Relaxed structures: Nb7Au

Hydrostatic pressure was applied to Nb7Au. The atoms and the lattice relaxed at each pressure.

Nb7Au (P4/mmm), relaxed in rev-vdW-DF2 (VASP):
{"group": "P4/mmm", "cell": {"a": 6.518, "c": 3.376}, "sites": [["Au", "1c", 0.5, 0.5, 0], ["Nb", "1a", 0, 0, 0], ["Nb", "2f", 0, 0.5, 0], ["Nb", "4k", 0.2447, 0.2447, 0.5]]}

Nb7Au (P4/mmm), relaxed in optPBE-vdW (VASP):
{"group": "P4/mmm", "cell": {"a": 6.548, "c": 3.382}, "sites": [["Au", "1c", 0.5, 0.5, 0], ["Nb", "1a", 0, 0, 0], ["Nb", "2f", 0, 0.5, 0], ["Nb", "4k", 0.2438, 0.2438, 0.5]]}

Nb7Au (P4/mmm), relaxed in r2SCAN+SOC (our DFT code):
{"group": "P4/mmm", "cell": {"a": 6.514, "c": 3.372}, "sites": [["Au", "1c", 0.5, 0.5, 0], ["Nb", "1a", 0, 0, 0], ["Nb", "2f", 0, 0.5, 0], ["Nb", "4k", 0.2448, 0.2448, 0.5]]}

Nb7Au (P4/mmm), relaxed in optB88-vdW (CP2K):
{"group": "P4/mmm", "cell": {"a": 6.55, "c": 3.392}, "sites": [["Au", "1c", 0.5, 0.5, 0], ["Nb", "1a", 0, 0, 0], ["Nb", "2f", 0, 0.5, 0], ["Nb", "4k", 0.2442, 0.2442, 0.5]]}

Nb7Au (P4/mmm), at 4 GPa, relaxed in r2SCAN (our DFT code):
{"group": "P4/mmm", "cell": {"a": 6.472, "c": 3.348}, "sites": [["Au", "1c", 0.5, 0.5, 0], ["Nb", "1a", 0, 0, 0], ["Nb", "2f", 0, 0.5, 0], ["Nb", "4k", 0.2444, 0.2444, 0.5]]}

Nb7Au (P4/mmm), at 4 GPa, relaxed in PBEsol (our DFT code):
{"group": "P4/mmm", "cell": {"a": 6.413, "c": 3.324}, "sites": [["Au", "1c", 0.5, 0.5, 0], ["Nb", "1a", 0, 0, 0], ["Nb", "2f", 0, 0.5, 0], ["Nb", "4k", 0.2445, 0.2445, 0.5]]}

Nb7Au (P4/mmm), at 4 GPa, relaxed in rev-vdW-DF2 (VASP):
{"group": "P4/mmm", "cell": {"a": 6.47, "c": 3.356}, "sites": [["Au", "1c", 0.5, 0.5, 0], ["Nb", "1a", 0, 0, 0], ["Nb", "2f", 0, 0.5, 0], ["Nb", "4k", 0.2449, 0.2449, 0.5]]}

Nb7Au (P4/mmm), at 4 GPa, relaxed in optPBE-vdW (VASP):
{"group": "P4/mmm", "cell": {"a": 6.498, "c": 3.36}, "sites": [["Au", "1c", 0.5, 0.5, 0], ["Nb", "1a", 0, 0, 0], ["Nb", "2f", 0, 0.5, 0], ["Nb", "4k", 0.244, 0.244, 0.5]]}

Nb7Au (P4/mmm), at 4 GPa, relaxed in r2SCAN+SOC (our DFT code):
{"group": "P4/mmm", "cell": {"a": 6.466, "c": 3.351}, "sites": [["Au", "1c", 0.5, 0.5, 0], ["Nb", "1a", 0, 0, 0], ["Nb", "2f", 0, 0.5, 0], ["Nb", "4k", 0.2449, 0.2449, 0.5]]}

Nb7Au (P4/mmm), at 4 GPa, relaxed in HSE06 (our DFT code):
{"group": "P4/mmm", "cell": {"a": 6.477, "c": 3.312}, "sites": [["Au", "1c", 0.5, 0.5, 0], ["Nb", "1a", 0, 0, 0], ["Nb", "2f", 0, 0.5, 0], ["Nb", "4k", 0.2429, 0.2429, 0.5]]}

Nb7Au (P4/mmm), at 4 GPa, relaxed in optB88-vdW (CP2K):
{"group": "P4/mmm", "cell": {"a": 6.5, "c": 3.369}, "sites": [["Au", "1c", 0.5, 0.5, 0], ["Nb", "1a", 0, 0, 0], ["Nb", "2f", 0, 0.5, 0], ["Nb", "4k", 0.2444, 0.2444, 0.5]]}

Nb7Au (P4/mmm), at 8 GPa, relaxed in r2SCAN (our DFT code):
{"group": "P4/mmm", "cell": {"a": 6.429, "c": 3.328}, "sites": [["Au", "1c", 0.5, 0.5, 0], ["Nb", "1a", 0, 0, 0], ["Nb", "2f", 0, 0.5, 0], ["Nb", "4k", 0.2445, 0.2445, 0.5]]}

Nb7Au (P4/mmm), at 8 GPa, relaxed in PBEsol (our DFT code):
{"group": "P4/mmm", "cell": {"a": 6.371, "c": 3.306}, "sites": [["Au", "1c", 0.5, 0.5, 0], ["Nb", "1a", 0, 0, 0], ["Nb", "2f", 0, 0.5, 0], ["Nb", "4k", 0.2446, 0.2446, 0.5]]}

Nb7Au (P4/mmm), at 8 GPa, relaxed in rev-vdW-DF2 (VASP):
{"group": "P4/mmm", "cell": {"a": 6.427, "c": 3.338}, "sites": [["Au", "1c", 0.5, 0.5, 0], ["Nb", "1a", 0, 0, 0], ["Nb", "2f", 0, 0.5, 0], ["Nb", "4k", 0.2451, 0.2451, 0.5]]}

Nb7Au (P4/mmm), at 8 GPa, relaxed in optPBE-vdW (VASP):
{"group": "P4/mmm", "cell": {"a": 6.452, "c": 3.34}, "sites": [["Au", "1c", 0.5, 0.5, 0], ["Nb", "1a", 0, 0, 0], ["Nb", "2f", 0, 0.5, 0], ["Nb", "4k", 0.2442, 0.2442, 0.5]]}

Nb7Au (P4/mmm), at 8 GPa, relaxed in r2SCAN+SOC (our DFT code):
{"group": "P4/mmm", "cell": {"a": 6.422, "c": 3.331}, "sites": [["Au", "1c", 0.5, 0.5, 0], ["Nb", "1a", 0, 0, 0], ["Nb", "2f", 0, 0.5, 0], ["Nb", "4k", 0.245, 0.245, 0.5]]}

Nb7Au (P4/mmm), at 8 GPa, relaxed in HSE06 (our DFT code):
{"group": "P4/mmm", "cell": {"a": 6.436, "c": 3.291}, "sites": [["Au", "1c", 0.5, 0.5, 0], ["Nb", "1a", 0, 0, 0], ["Nb", "2f", 0, 0.5, 0], ["Nb", "4k", 0.2431, 0.2431, 0.5]]}

Nb7Au (P4/mmm), at 8 GPa, relaxed in optB88-vdW (CP2K):
{"group": "P4/mmm", "cell": {"a": 6.455, "c": 3.349}, "sites": [["Au", "1c", 0.5, 0.5, 0], ["Nb", "1a", 0, 0, 0], ["Nb", "2f", 0, 0.5, 0], ["Nb", "4k", 0.2445, 0.2445, 0.5]]}

Nb7Au (P4/mmm), at 16 GPa, relaxed in r2SCAN (our DFT code):
{"group": "P4/mmm", "cell": {"a": 6.351, "c": 3.292}, "sites": [["Au", "1c", 0.5, 0.5, 0], ["Nb", "1a", 0, 0, 0], ["Nb", "2f", 0, 0.5, 0], ["Nb", "4k", 0.2447, 0.2447, 0.5]]}

Nb7Au (P4/mmm), at 16 GPa, relaxed in PBEsol (our DFT code):
{"group": "P4/mmm", "cell": {"a": 6.294, "c": 3.273}, "sites": [["Au", "1c", 0.5, 0.5, 0], ["Nb", "1a", 0, 0, 0], ["Nb", "2f", 0, 0.5, 0], ["Nb", "4k", 0.2447, 0.2447, 0.5]]}

Nb7Au (P4/mmm), at 16 GPa, relaxed in rev-vdW-DF2 (VASP):
{"group": "P4/mmm", "cell": {"a": 6.35, "c": 3.304}, "sites": [["Au", "1c", 0.5, 0.5, 0], ["Nb", "1a", 0, 0, 0], ["Nb", "2f", 0, 0.5, 0], ["Nb", "4k", 0.2453, 0.2453, 0.5]]}

Nb7Au (P4/mmm), at 16 GPa, relaxed in optPBE-vdW (VASP):
{"group": "P4/mmm", "cell": {"a": 6.37, "c": 3.305}, "sites": [["Au", "1c", 0.5, 0.5, 0], ["Nb", "1a", 0, 0, 0], ["Nb", "2f", 0, 0.5, 0], ["Nb", "4k", 0.2445, 0.2445, 0.5]]}

Nb7Au (P4/mmm), at 16 GPa, relaxed in r2SCAN+SOC (our DFT code):
{"group": "P4/mmm", "cell": {"a": 6.344, "c": 3.296}, "sites": [["Au", "1c", 0.5, 0.5, 0], ["Nb", "1a", 0, 0, 0], ["Nb", "2f", 0, 0.5, 0], ["Nb", "4k", 0.2451, 0.2451, 0.5]]}

Nb7Au (P4/mmm), at 16 GPa, relaxed in HSE06 (our DFT code):
{"group": "P4/mmm", "cell": {"a": 6.363, "c": 3.254}, "sites": [["Au", "1c", 0.5, 0.5, 0], ["Nb", "1a", 0, 0, 0], ["Nb", "2f", 0, 0.5, 0], ["Nb", "4k", 0.2433, 0.2433, 0.5]]}

Nb7Au (P4/mmm), at 16 GPa, relaxed in optB88-vdW (CP2K):
{"group": "P4/mmm", "cell": {"a": 6.375, "c": 3.312}, "sites": [["Au", "1c", 0.5, 0.5, 0], ["Nb", "1a", 0, 0, 0], ["Nb", "2f", 0, 0.5, 0], ["Nb", "4k", 0.2447, 0.2447, 0.5]]}
